Relaxed structures from a DFT study of the reaction PH2* → PH* + H* (decomposition of an adsorbed fragment; the group's H moves to a surface Si atom that is two bonds from its site, and its P atom bonds to a surface Si atom that is two bonds from its site) at the two atoms of one dimer (Si-PH2 and Si-H) on otherwise clean Si(001)-2×1, with one P atom just under the site

They can include metastable forms and reference structures, such as a clean host or a free molecule. Learned potentials proposed many of the starting structures, and made any amorphous part.

A slab (H35P2Si111, net moment 1 μB), relaxed in r2SCAN+rVV10 with the first 64 atoms held:
148
Lattice="15.3748 0 0 0 15.3748 0 0 0 25" pbc="T T F"
H 1.922 0.789 6
H 5.766 0.789 6
H 9.609 0.789 6
H 13.453 0.789 6
H 1.922 3.055 6
H 5.766 3.055 6
H 9.609 3.055 6
H 13.453 3.055 6
H 1.922 4.633 6
H 5.766 4.633 6
H 9.609 4.633 6
H 13.453 4.633 6
H 1.922 6.899 6
H 5.766 6.899 6
H 9.609 6.899 6
H 13.453 6.899 6
H 1.922 8.476 6
H 5.766 8.476 6
H 9.609 8.476 6
H 13.453 8.476 6
H 1.922 10.742 6
H 5.766 10.742 6
H 9.609 10.742 6
H 13.453 10.742 6
H 1.922 12.32 6
H 5.766 12.32 6
H 9.609 12.32 6
H 13.453 12.32 6
H 1.922 14.586 6
H 5.766 14.586 6
H 9.609 14.586 6
H 13.453 14.586 6
Si 1.922 1.922 6.968
Si 5.766 1.922 6.968
Si 9.609 1.922 6.968
Si 13.453 1.922 6.968
Si 1.922 5.766 6.968
Si 5.766 5.766 6.968
Si 9.609 5.766 6.968
Si 13.453 5.766 6.968
Si 1.922 9.609 6.968
Si 5.766 9.609 6.968
Si 9.609 9.609 6.968
Si 13.453 9.609 6.968
Si 1.922 13.453 6.968
Si 5.766 13.453 6.968
Si 9.609 13.453 6.968
Si 13.453 13.453 6.968
Si 0 1.922 8.327
Si 3.844 1.922 8.327
Si 7.687 1.922 8.327
Si 11.531 1.922 8.327
Si 0 5.766 8.327
Si 3.844 5.766 8.327
Si 7.687 5.766 8.327
Si 11.531 5.766 8.327
Si 0 9.609 8.327
Si 3.844 9.609 8.327
Si 7.687 9.609 8.327
Si 11.531 9.609 8.327
Si 0 13.453 8.327
Si 3.844 13.453 8.327
Si 7.687 13.453 8.327
Si 11.531 13.453 8.327
Si 3.898 0.004 9.687
Si 7.657 0.001 9.694
Si 11.538 0.007 9.721
Si 15.332 0.002 9.696
Si 3.87 3.839 9.681
Si 7.655 3.837 9.674
Si 11.597 3.834 9.659
Si 15.337 3.843 9.674
Si 3.888 7.691 9.662
Si 7.665 7.694 9.661
Si 11.603 7.7 9.673
Si 15.353 7.687 9.688
Si 3.87 11.53 9.697
Si 7.639 11.528 9.697
Si 11.536 11.521 9.699
Si 15.311 11.529 9.679
Si 1.937 0.002 10.938
Si 1.91 3.845 10.945
Si 9.638 3.782 10.894
Si 1.951 7.69 10.94
Si 9.632 7.737 10.902
Si 1.89 11.535 10.94
Si 9.575 0.023 11.025
Si 9.579 11.505 10.994
Si 5.762 3.8 11.119
Si 13.464 3.837 11.124
Si 5.777 7.722 11.088
Si 13.476 7.684 11.148
Si 13.427 11.523 11.137
Si 5.782 0.01 11.152
Si 13.443 0.014 11.164
Si 5.756 11.537 11.164
Si 9.774 5.756 12.062
Si 1.917 1.922 12.271
Si 1.974 5.771 12.268
Si 1.909 9.612 12.264
Si 9.56 9.575 12.337
Si 9.558 13.437 12.306
Si 1.911 13.456 12.269
Si 9.566 1.964 12.37
Si 5.774 5.772 12.419
Si 13.476 5.749 12.531
Si 13.447 13.445 12.544
Si 5.787 1.923 12.594
Si 13.427 1.947 12.572
Si 5.751 9.593 12.557
Si 13.438 9.605 12.558
Si 5.766 13.469 12.568
P 7.921 5.746 13.33
Si 11.424 5.662 13.736
Si 3.737 1.804 13.796
Si 0.1 2.042 13.803
Si 0.138 5.656 13.791
Si 3.807 5.874 13.816
Si 3.723 9.5 13.794
Si 11.395 9.579 13.805
Si 0.099 9.712 13.808
Si 0.096 13.345 13.804
Si 11.416 13.419 13.789
Si 7.782 13.504 13.84
Si 3.728 13.569 13.801
Si 7.779 2.016 13.928
Si 11.407 2.107 13.854
Si 7.738 9.493 13.874
Si 0.973 0.006 14.535
Si 10.527 0.073 14.545
Si 2.888 3.843 14.529
Si 1.007 7.685 14.533
Si 2.852 11.536 14.534
Si 8.487 4.166 14.913
Si 8.384 7.358 14.877
Si 10.788 7.583 14.92
Si 8.334 11.5 15.028
Si 10.733 11.507 14.969
Si 8.319 0.045 15.174
Si 3.196 0.001 15.264
Si 0.666 3.853 15.256
Si 10.873 3.955 15.277
Si 3.238 7.691 15.266
Si 0.628 11.53 15.259
H 6.382 5.774 16.014
H 11.214 7.532 16.35
H 7.844 11.511 16.436
P 7.726 5.78 16.506

A slab (H35P2Si111, net moment 1 μB), relaxed in r2SCAN+rVV10 with the first 64 atoms held:
148
Lattice="15.3748 0 0 0 15.3748 0 0 0 25" pbc="T T F"
H 1.922 0.789 6
H 5.766 0.789 6
H 9.609 0.789 6
H 13.453 0.789 6
H 1.922 3.055 6
H 5.766 3.055 6
H 9.609 3.055 6
H 13.453 3.055 6
H 1.922 4.633 6
H 5.766 4.633 6
H 9.609 4.633 6
H 13.453 4.633 6
H 1.922 6.899 6
H 5.766 6.899 6
H 9.609 6.899 6
H 13.453 6.899 6
H 1.922 8.476 6
H 5.766 8.476 6
H 9.609 8.476 6
H 13.453 8.476 6
H 1.922 10.742 6
H 5.766 10.742 6
H 9.609 10.742 6
H 13.453 10.742 6
H 1.922 12.32 6
H 5.766 12.32 6
H 9.609 12.32 6
H 13.453 12.32 6
H 1.922 14.586 6
H 5.766 14.586 6
H 9.609 14.586 6
H 13.453 14.586 6
Si 1.922 1.922 6.968
Si 5.766 1.922 6.968
Si 9.609 1.922 6.968
Si 13.453 1.922 6.968
Si 1.922 5.766 6.968
Si 5.766 5.766 6.968
Si 9.609 5.766 6.968
Si 13.453 5.766 6.968
Si 1.922 9.609 6.968
Si 5.766 9.609 6.968
Si 9.609 9.609 6.968
Si 13.453 9.609 6.968
Si 1.922 13.453 6.968
Si 5.766 13.453 6.968
Si 9.609 13.453 6.968
Si 13.453 13.453 6.968
Si 0 1.922 8.327
Si 3.844 1.922 8.327
Si 7.687 1.922 8.327
Si 11.531 1.922 8.327
Si 0 5.766 8.327
Si 3.844 5.766 8.327
Si 7.687 5.766 8.327
Si 11.531 5.766 8.327
Si 0 9.609 8.327
Si 3.844 9.609 8.327
Si 7.687 9.609 8.327
Si 11.531 9.609 8.327
Si 0 13.453 8.327
Si 3.844 13.453 8.327
Si 7.687 13.453 8.327
Si 11.531 13.453 8.327
Si 3.89 0.001 9.693
Si 7.663 0.002 9.698
Si 11.56 0.009 9.712
Si 15.342 0.001 9.694
Si 3.852 3.841 9.674
Si 7.636 3.841 9.664
Si 11.591 3.833 9.663
Si 15.343 3.841 9.68
Si 3.883 7.692 9.671
Si 7.661 7.692 9.663
Si 11.619 7.696 9.662
Si 15.373 7.689 9.68
Si 3.86 11.529 9.695
Si 7.629 11.527 9.699
Si 11.527 11.523 9.709
Si 15.314 11.532 9.689
Si 9.613 3.786 10.881
Si 9.645 7.74 10.878
Si 1.932 -0.001 10.956
Si 9.599 0.018 11.007
Si 1.912 3.844 10.966
Si 1.951 7.693 10.96
Si 1.892 11.536 10.957
Si 9.562 11.508 11.007
Si 5.743 3.807 11.103
Si 13.46 3.825 11.128
Si 5.777 7.732 11.1
Si 13.497 7.696 11.127
Si 13.42 11.536 11.149
Si 13.458 0.005 11.161
Si 5.743 11.53 11.159
Si 5.786 15.369 11.152
Si 9.757 5.764 12.047
Si 1.91 1.919 12.281
Si 9.582 1.962 12.337
Si 1.981 5.771 12.278
Si 1.914 9.615 12.278
Si 9.553 9.56 12.335
Si 9.578 13.449 12.321
Si 1.908 13.456 12.283
Si 5.734 5.77 12.415
Si 13.535 5.762 12.496
Si 13.468 9.604 12.548
Si 5.736 1.925 12.559
Si 13.44 1.93 12.576
Si 5.748 9.605 12.575
Si 5.746 13.451 12.57
Si 13.442 13.453 12.57
P 7.898 5.775 13.319
Si 11.471 5.76 13.665
Si 3.718 1.804 13.805
Si 11.389 1.897 13.83
Si 0.104 2.028 13.813
Si 0.159 5.663 13.798
Si 3.794 5.872 13.835
Si 3.719 9.509 13.806
Si 11.426 9.551 13.788
Si 0.112 9.715 13.816
Si 0.098 13.351 13.813
Si 7.763 13.355 13.842
Si 3.717 13.559 13.81
Si 11.409 13.553 13.831
Si 7.727 2.068 13.867
Si 7.751 9.554 13.885
Si 0.973 0 14.542
Si 2.889 3.842 14.529
Si 1.011 7.693 14.528
Si 2.847 11.534 14.538
Si 8.645 0.027 14.622
Si 10.504 11.536 14.578
Si 10.813 3.908 14.93
Si 8.415 4.18 14.881
Si 8.363 7.395 14.871
Si 10.765 7.597 14.933
Si 10.877 0.035 15.217
Si 8.288 11.47 15.229
Si 0.665 3.849 15.258
Si 3.234 7.698 15.274
Si 0.626 11.534 15.267
Si 3.197 15.371 15.272
P 7.498 5.771 16.332
H 11.24 4.034 16.355
H 11.218 7.516 16.352
H 8.437 5.78 17.399

A slab (H35P2Si111, net moment 1 μB), relaxed in r2SCAN+rVV10 with the first 64 atoms held:
148
Lattice="15.3748 0 0 0 15.3748 0 0 0 25" pbc="T T F"
H 1.922 0.789 6
H 5.766 0.789 6
H 9.609 0.789 6
H 13.453 0.789 6
H 1.922 3.055 6
H 5.766 3.055 6
H 9.609 3.055 6
H 13.453 3.055 6
H 1.922 4.633 6
H 5.766 4.633 6
H 9.609 4.633 6
H 13.453 4.633 6
H 1.922 6.899 6
H 5.766 6.899 6
H 9.609 6.899 6
H 13.453 6.899 6
H 1.922 8.476 6
H 5.766 8.476 6
H 9.609 8.476 6
H 13.453 8.476 6
H 1.922 10.742 6
H 5.766 10.742 6
H 9.609 10.742 6
H 13.453 10.742 6
H 1.922 12.32 6
H 5.766 12.32 6
H 9.609 12.32 6
H 13.453 12.32 6
H 1.922 14.586 6
H 5.766 14.586 6
H 9.609 14.586 6
H 13.453 14.586 6
Si 1.922 1.922 6.968
Si 5.766 1.922 6.968
Si 9.609 1.922 6.968
Si 13.453 1.922 6.968
Si 1.922 5.766 6.968
Si 5.766 5.766 6.968
Si 9.609 5.766 6.968
Si 13.453 5.766 6.968
Si 1.922 9.609 6.968
Si 5.766 9.609 6.968
Si 9.609 9.609 6.968
Si 13.453 9.609 6.968
Si 1.922 13.453 6.968
Si 5.766 13.453 6.968
Si 9.609 13.453 6.968
Si 13.453 13.453 6.968
Si 0 1.922 8.327
Si 3.844 1.922 8.327
Si 7.687 1.922 8.327
Si 11.531 1.922 8.327
Si 0 5.766 8.327
Si 3.844 5.766 8.327
Si 7.687 5.766 8.327
Si 11.531 5.766 8.327
Si 0 9.609 8.327
Si 3.844 9.609 8.327
Si 7.687 9.609 8.327
Si 11.531 9.609 8.327
Si 0 13.453 8.327
Si 3.844 13.453 8.327
Si 7.687 13.453 8.327
Si 11.531 13.453 8.327
Si 3.888 0.001 9.693
Si 7.663 0.002 9.697
Si 11.561 0.009 9.712
Si 15.341 0.001 9.695
Si 3.853 3.841 9.675
Si 7.636 3.841 9.663
Si 11.593 3.833 9.663
Si 15.343 3.841 9.681
Si 3.882 7.692 9.672
Si 7.661 7.693 9.662
Si 11.62 7.697 9.661
Si 15.372 7.689 9.681
Si 3.858 11.529 9.695
Si 7.629 11.527 9.698
Si 11.529 11.523 9.71
Si 15.314 11.531 9.69
Si 9.613 3.785 10.877
Si 9.646 7.742 10.874
Si 1.931 -0.001 10.958
Si 9.599 0.018 11.006
Si 1.912 3.843 10.966
Si 1.95 7.694 10.961
Si 1.893 11.536 10.959
Si 9.562 11.508 11.004
Si 5.745 3.809 11.103
Si 13.459 3.825 11.13
Si 5.779 7.73 11.101
Si 13.496 7.696 11.128
Si 13.457 0.006 11.164
Si 5.742 11.529 11.157
Si 13.42 11.535 11.152
Si 5.786 15.37 11.15
Si 9.756 5.764 12.038
Si 1.911 1.918 12.282
Si 9.581 1.963 12.337
Si 1.979 5.77 12.278
Si 1.914 9.615 12.279
Si 9.551 9.56 12.332
Si 9.578 13.449 12.319
Si 1.912 13.455 12.284
Si 5.741 5.77 12.418
Si 13.532 5.763 12.499
Si 5.734 1.926 12.558
Si 13.438 1.93 12.581
Si 5.747 9.604 12.574
Si 13.466 9.602 12.553
Si 5.744 13.451 12.566
Si 13.443 13.453 12.572
P 7.907 5.777 13.32
Si 11.466 5.761 13.661
Si 3.718 1.804 13.805
Si 11.383 1.903 13.834
Si 0.105 2.027 13.813
Si 0.158 5.665 13.799
Si 3.794 5.871 13.83
Si 3.72 9.509 13.806
Si 11.419 9.547 13.789
Si 0.112 9.713 13.818
Si 0.101 13.353 13.812
Si 7.76 13.355 13.837
Si 3.72 13.557 13.813
Si 11.407 13.552 13.832
Si 7.725 2.07 13.867
Si 7.751 9.556 13.884
Si 0.979 0.001 14.539
Si 2.891 3.841 14.527
Si 1.01 7.692 14.532
Si 2.855 11.534 14.542
Si 8.639 0.027 14.618
Si 10.496 11.535 14.576
Si 10.797 3.915 14.932
Si 8.399 4.187 14.884
Si 8.351 7.39 14.876
Si 10.753 7.593 14.932
Si 10.867 0.036 15.212
Si 8.281 11.473 15.226
Si 0.668 3.849 15.255
Si 3.237 7.696 15.271
Si 0.632 11.535 15.262
Si 3.202 15.371 15.272
H 6.379 5.766 16.081
H 11.216 7.51 16.348
H 11.233 4.044 16.354
P 7.741 5.778 16.515

A slab (H35P2Si111, net moment 1 μB), relaxed in r2SCAN+rVV10 with the first 64 atoms held:
148
Lattice="15.3748 0 0 0 15.3748 0 0 0 25" pbc="T T F"
H 1.922 0.789 6
H 5.766 0.789 6
H 9.609 0.789 6
H 13.453 0.789 6
H 1.922 3.055 6
H 5.766 3.055 6
H 9.609 3.055 6
H 13.453 3.055 6
H 1.922 4.633 6
H 5.766 4.633 6
H 9.609 4.633 6
H 13.453 4.633 6
H 1.922 6.899 6
H 5.766 6.899 6
H 9.609 6.899 6
H 13.453 6.899 6
H 1.922 8.476 6
H 5.766 8.476 6
H 9.609 8.476 6
H 13.453 8.476 6
H 1.922 10.742 6
H 5.766 10.742 6
H 9.609 10.742 6
H 13.453 10.742 6
H 1.922 12.32 6
H 5.766 12.32 6
H 9.609 12.32 6
H 13.453 12.32 6
H 1.922 14.586 6
H 5.766 14.586 6
H 9.609 14.586 6
H 13.453 14.586 6
Si 1.922 1.922 6.968
Si 5.766 1.922 6.968
Si 9.609 1.922 6.968
Si 13.453 1.922 6.968
Si 1.922 5.766 6.968
Si 5.766 5.766 6.968
Si 9.609 5.766 6.968
Si 13.453 5.766 6.968
Si 1.922 9.609 6.968
Si 5.766 9.609 6.968
Si 9.609 9.609 6.968
Si 13.453 9.609 6.968
Si 1.922 13.453 6.968
Si 5.766 13.453 6.968
Si 9.609 13.453 6.968
Si 13.453 13.453 6.968
Si 0 1.922 8.327
Si 3.844 1.922 8.327
Si 7.687 1.922 8.327
Si 11.531 1.922 8.327
Si 0 5.766 8.327
Si 3.844 5.766 8.327
Si 7.687 5.766 8.327
Si 11.531 5.766 8.327
Si 0 9.609 8.327
Si 3.844 9.609 8.327
Si 7.687 9.609 8.327
Si 11.531 9.609 8.327
Si 0 13.453 8.327
Si 3.844 13.453 8.327
Si 7.687 13.453 8.327
Si 11.531 13.453 8.327
Si 3.903 0.002 9.672
Si 7.681 0.001 9.683
Si 11.603 0.005 9.679
Si 15.358 0.002 9.685
Si 3.873 3.846 9.692
Si 7.645 3.842 9.681
Si 11.564 3.841 9.68
Si 15.326 3.843 9.68
Si 3.88 7.68 9.669
Si 7.658 7.695 9.678
Si 11.538 7.704 9.721
Si 15.338 7.685 9.685
Si 3.862 11.529 9.686
Si 7.641 11.527 9.688
Si 11.551 11.521 9.689
Si 15.312 11.53 9.678
Si 1.955 0.004 10.937
Si 9.651 0.041 10.938
Si 1.904 3.846 10.947
Si 9.602 3.841 10.938
Si 1.936 7.681 10.937
Si 1.891 11.533 10.938
Si 9.559 7.76 11.024
Si 9.59 11.521 10.967
Si 5.79 0.006 11.115
Si 13.486 0.01 11.146
Si 5.764 3.823 11.141
Si 13.444 3.835 11.131
Si 5.769 7.665 11.1
Si 13.457 7.681 11.142
Si 5.75 11.515 11.135
Si 13.433 11.523 11.14
Si 9.623 5.769 12.227
Si 9.698 13.479 12.202
Si 1.935 1.921 12.27
Si 9.648 1.937 12.302
Si 1.963 5.768 12.278
Si 1.897 9.606 12.255
Si 1.93 13.457 12.262
Si 9.545 9.691 12.424
Si 13.459 5.749 12.534
Si 5.825 5.757 12.527
Si 5.711 9.565 12.504
Si 13.437 9.597 12.549
Si 5.74 13.458 12.509
Si 13.47 13.453 12.534
Si 5.785 1.901 12.552
Si 13.453 1.931 12.561
Si 7.825 13.542 13.637
P 7.877 5.699 13.663
Si 3.754 1.805 13.798
Si 11.432 1.885 13.823
Si 0.116 2.031 13.801
Si 7.803 2.084 13.809
Si 0.121 5.651 13.798
Si 11.41 5.752 13.755
Si 3.797 5.869 13.822
Si 3.71 9.479 13.78
Si 11.418 9.55 13.827
Si 0.094 9.704 13.799
Si 0.116 13.347 13.794
Si 11.446 13.532 13.773
Si 3.739 13.564 13.805
Si 7.614 9.328 13.907
Si 0.996 0.002 14.536
Si 8.792 0.109 14.508
Si 2.888 3.84 14.537
Si 0.997 7.678 14.535
Si 2.856 11.522 14.517
Si 8.594 11.675 14.762
Si 10.65 3.843 14.857
Si 10.695 7.615 14.992
Si 10.953 11.553 14.968
Si 10.992 0 15.207
Si 8.255 3.965 15.213
Si 8.254 7.403 15.207
Si 0.636 11.526 15.245
Si 3.223 0 15.269
Si 0.662 3.842 15.257
Si 3.227 7.685 15.27
H 6.059 11.355 15.277
P 7.075 10.527 15.852
H 11.298 7.6 16.358
H 11.319 11.593 16.413

A slab (H35P2Si111, net moment 1 μB), relaxed in r2SCAN+rVV10 with the first 64 atoms held:
148
Lattice="15.3748 0 0 0 15.3748 0 0 0 25" pbc="T T F"
H 1.922 0.789 6
H 5.766 0.789 6
H 9.609 0.789 6
H 13.453 0.789 6
H 1.922 3.055 6
H 5.766 3.055 6
H 9.609 3.055 6
H 13.453 3.055 6
H 1.922 4.633 6
H 5.766 4.633 6
H 9.609 4.633 6
H 13.453 4.633 6
H 1.922 6.899 6
H 5.766 6.899 6
H 9.609 6.899 6
H 13.453 6.899 6
H 1.922 8.476 6
H 5.766 8.476 6
H 9.609 8.476 6
H 13.453 8.476 6
H 1.922 10.742 6
H 5.766 10.742 6
H 9.609 10.742 6
H 13.453 10.742 6
H 1.922 12.32 6
H 5.766 12.32 6
H 9.609 12.32 6
H 13.453 12.32 6
H 1.922 14.586 6
H 5.766 14.586 6
H 9.609 14.586 6
H 13.453 14.586 6
Si 1.922 1.922 6.968
Si 5.766 1.922 6.968
Si 9.609 1.922 6.968
Si 13.453 1.922 6.968
Si 1.922 5.766 6.968
Si 5.766 5.766 6.968
Si 9.609 5.766 6.968
Si 13.453 5.766 6.968
Si 1.922 9.609 6.968
Si 5.766 9.609 6.968
Si 9.609 9.609 6.968
Si 13.453 9.609 6.968
Si 1.922 13.453 6.968
Si 5.766 13.453 6.968
Si 9.609 13.453 6.968
Si 13.453 13.453 6.968
Si 0 1.922 8.327
Si 3.844 1.922 8.327
Si 7.687 1.922 8.327
Si 11.531 1.922 8.327
Si 0 5.766 8.327
Si 3.844 5.766 8.327
Si 7.687 5.766 8.327
Si 11.531 5.766 8.327
Si 0 9.609 8.327
Si 3.844 9.609 8.327
Si 7.687 9.609 8.327
Si 11.531 9.609 8.327
Si 0 13.453 8.327
Si 3.844 13.453 8.327
Si 7.687 13.453 8.327
Si 11.531 13.453 8.327
Si 15.334 -0.001 9.697
Si 7.64 3.848 9.693
Si 15.312 3.844 9.684
Si 3.872 3.852 9.7
Si 11.528 3.855 9.709
Si 3.89 7.676 9.663
Si 7.666 7.686 9.662
Si 11.607 7.668 9.669
Si 15.362 7.683 9.684
Si 3.851 11.541 9.67
Si 7.636 11.533 9.671
Si 11.585 11.548 9.656
Si 15.323 11.534 9.676
Si 3.905 15.371 9.691
Si 7.673 15.37 9.703
Si 11.547 15.365 9.721
Si 1.94 0.003 10.938
Si 1.894 3.845 10.945
Si 9.637 7.649 10.896
Si 1.956 7.686 10.943
Si 1.896 11.535 10.942
Si 9.622 11.586 10.88
Si 9.562 3.852 11.01
Si 9.595 15.351 11.039
Si 13.425 3.833 11.143
Si 5.777 7.675 11.091
Si 13.486 7.673 11.135
Si 13.446 11.54 11.13
Si 5.729 11.565 11.101
Si 5.766 3.839 11.165
Si 5.795 15.372 11.157
Si 13.449 15.371 11.169
Si 9.758 9.624 12.055
Si 1.916 1.922 12.271
Si 9.589 1.924 12.338
Si 1.947 5.768 12.275
Si 9.574 5.805 12.326
Si 1.949 9.611 12.266
Si 1.908 13.458 12.268
Si 5.712 9.617 12.423
Si 9.567 13.393 12.361
Si 13.451 5.755 12.546
Si 13.503 9.607 12.512
Si 5.775 1.915 12.571
Si 13.425 1.927 12.578
Si 5.806 5.793 12.559
Si 5.763 13.441 12.576
Si 13.424 13.437 12.575
Si 7.863 9.621 13.322
Si 11.45 9.604 13.685
Si 3.736 1.811 13.8
Si 11.393 1.901 13.841
Si 0.098 2.027 13.804
Si 0.116 5.652 13.808
P 7.805 5.828 13.839
Si 11.408 5.751 13.802
Si 3.77 5.878 13.827
Si 3.767 9.506 13.805
Si 0.133 9.71 13.793
Si 0.094 13.338 13.807
Si 11.386 13.439 13.843
Si 3.724 13.569 13.797
Si 7.777 2.08 13.851
Si 7.738 13.303 13.934
Si 2.871 3.843 14.543
Si 1.01 7.679 14.532
Si 2.867 11.533 14.532
Si 0.98 15.37 14.537
Si 8.623 0.018 14.596
Si 8.421 7.958 14.828
Si 10.625 3.855 14.911
Si 10.804 7.719 14.93
Si 8.427 11.178 14.963
Si 10.819 11.447 14.982
Si 10.848 15.358 15.111
Si 3.205 0.002 15.264
Si 0.645 3.839 15.262
Si 8.234 3.975 15.296
Si 3.237 7.698 15.272
Si 0.644 11.521 15.257
H 11.25 7.794 16.351
P 7.531 9.496 16.352
H 11.333 11.348 16.379
H 8.376 9.434 17.496

A slab (H37P2Si111, net moment 1 μB), relaxed in r2SCAN+rVV10 with the first 64 atoms held:
150
Lattice="15.3748 0 0 0 15.3748 0 0 0 25" pbc="T T F"
H 1.922 0.789 6
H 5.766 0.789 6
H 9.609 0.789 6
H 13.453 0.789 6
H 1.922 3.055 6
H 5.766 3.055 6
H 9.609 3.055 6
H 13.453 3.055 6
H 1.922 4.633 6
H 5.766 4.633 6
H 9.609 4.633 6
H 13.453 4.633 6
H 1.922 6.899 6
H 5.766 6.899 6
H 9.609 6.899 6
H 13.453 6.899 6
H 1.922 8.476 6
H 5.766 8.476 6
H 9.609 8.476 6
H 13.453 8.476 6
H 1.922 10.742 6
H 5.766 10.742 6
H 9.609 10.742 6
H 13.453 10.742 6
H 1.922 12.32 6
H 5.766 12.32 6
H 9.609 12.32 6
H 13.453 12.32 6
H 1.922 14.586 6
H 5.766 14.586 6
H 9.609 14.586 6
H 13.453 14.586 6
Si 1.922 1.922 6.968
Si 5.766 1.922 6.968
Si 9.609 1.922 6.968
Si 13.453 1.922 6.968
Si 1.922 5.766 6.968
Si 5.766 5.766 6.968
Si 9.609 5.766 6.968
Si 13.453 5.766 6.968
Si 1.922 9.609 6.968
Si 5.766 9.609 6.968
Si 9.609 9.609 6.968
Si 13.453 9.609 6.968
Si 1.922 13.453 6.968
Si 5.766 13.453 6.968
Si 9.609 13.453 6.968
Si 13.453 13.453 6.968
Si 0 1.922 8.327
Si 3.844 1.922 8.327
Si 7.687 1.922 8.327
Si 11.531 1.922 8.327
Si 0 5.766 8.327
Si 3.844 5.766 8.327
Si 7.687 5.766 8.327
Si 11.531 5.766 8.327
Si 0 9.609 8.327
Si 3.844 9.609 8.327
Si 7.687 9.609 8.327
Si 11.531 9.609 8.327
Si 0 13.453 8.327
Si 3.844 13.453 8.327
Si 7.687 13.453 8.327
Si 11.531 13.453 8.327
Si 3.877 0.002 9.691
Si 7.648 0.002 9.696
Si 11.545 0.008 9.717
Si 15.34 0.001 9.693
Si 3.862 3.839 9.678
Si 7.644 3.838 9.668
Si 11.606 3.835 9.656
Si 15.36 3.843 9.678
Si 3.87 7.691 9.669
Si 7.656 7.693 9.663
Si 11.61 7.699 9.669
Si 15.366 7.689 9.683
Si 3.863 11.53 9.697
Si 7.632 11.528 9.696
Si 11.544 11.521 9.7
Si 15.327 11.529 9.686
Si 9.634 3.789 10.873
Si 9.633 7.749 10.89
Si 1.923 -0.001 10.964
Si 9.577 0.014 11.015
Si 1.924 3.843 10.973
Si 1.941 7.692 10.968
Si 1.9 11.535 10.964
Si 9.578 11.505 10.983
Si 5.768 -0.001 11.147
Si 5.753 3.801 11.112
Si 13.474 3.837 11.116
Si 5.767 7.724 11.091
Si 13.488 7.7 11.134
Si 13.434 11.524 11.14
Si 13.449 0.004 11.154
Si 5.75 11.535 11.16
Si 9.754 5.763 12.045
Si 1.914 1.918 12.285
Si 9.551 1.971 12.34
Si 1.978 5.77 12.283
Si 1.906 9.615 12.282
Si 9.562 9.576 12.334
Si 9.558 13.434 12.303
Si 1.906 13.454 12.286
Si 5.731 5.769 12.415
Si 13.537 5.761 12.501
Si 13.46 13.447 12.549
Si 5.74 1.918 12.572
Si 13.473 1.938 12.552
Si 5.727 9.598 12.558
Si 13.455 9.605 12.561
Si 5.74 13.459 12.568
P 7.899 5.762 13.317
Si 11.467 5.767 13.665
Si 3.717 1.808 13.807
Si 0.115 2.034 13.818
Si 11.425 2.001 13.796
Si 0.161 5.664 13.801
Si 3.791 5.872 13.834
Si 3.71 9.509 13.805
Si 11.397 9.595 13.796
Si 0.106 9.71 13.817
Si 0.099 13.347 13.814
Si 11.415 13.396 13.783
Si 7.768 13.477 13.825
Si 3.713 13.559 13.81
Si 7.74 1.985 13.884
Si 7.728 9.505 13.858
Si 0.963 -0.001 14.53
Si 2.896 3.844 14.529
Si 0.999 7.692 14.531
Si 2.848 11.535 14.528
Si 10.483 0.016 14.559
Si 10.741 3.947 14.942
Si 8.339 4.156 14.881
Si 8.374 7.371 14.868
Si 10.775 7.613 14.923
Si 8.342 11.493 15.032
Si 10.751 11.5 15.029
Si 8.28 0.032 15.155
Si 0.672 3.854 15.264
Si 3.226 7.698 15.271
Si 0.628 11.53 15.265
Si 3.184 15.372 15.264
H 6.366 5.799 16.08
H 11.219 7.513 16.345
H 11.201 4.025 16.358
H 7.842 11.506 16.437
H 11.299 11.517 16.415
P 7.73 5.784 16.508
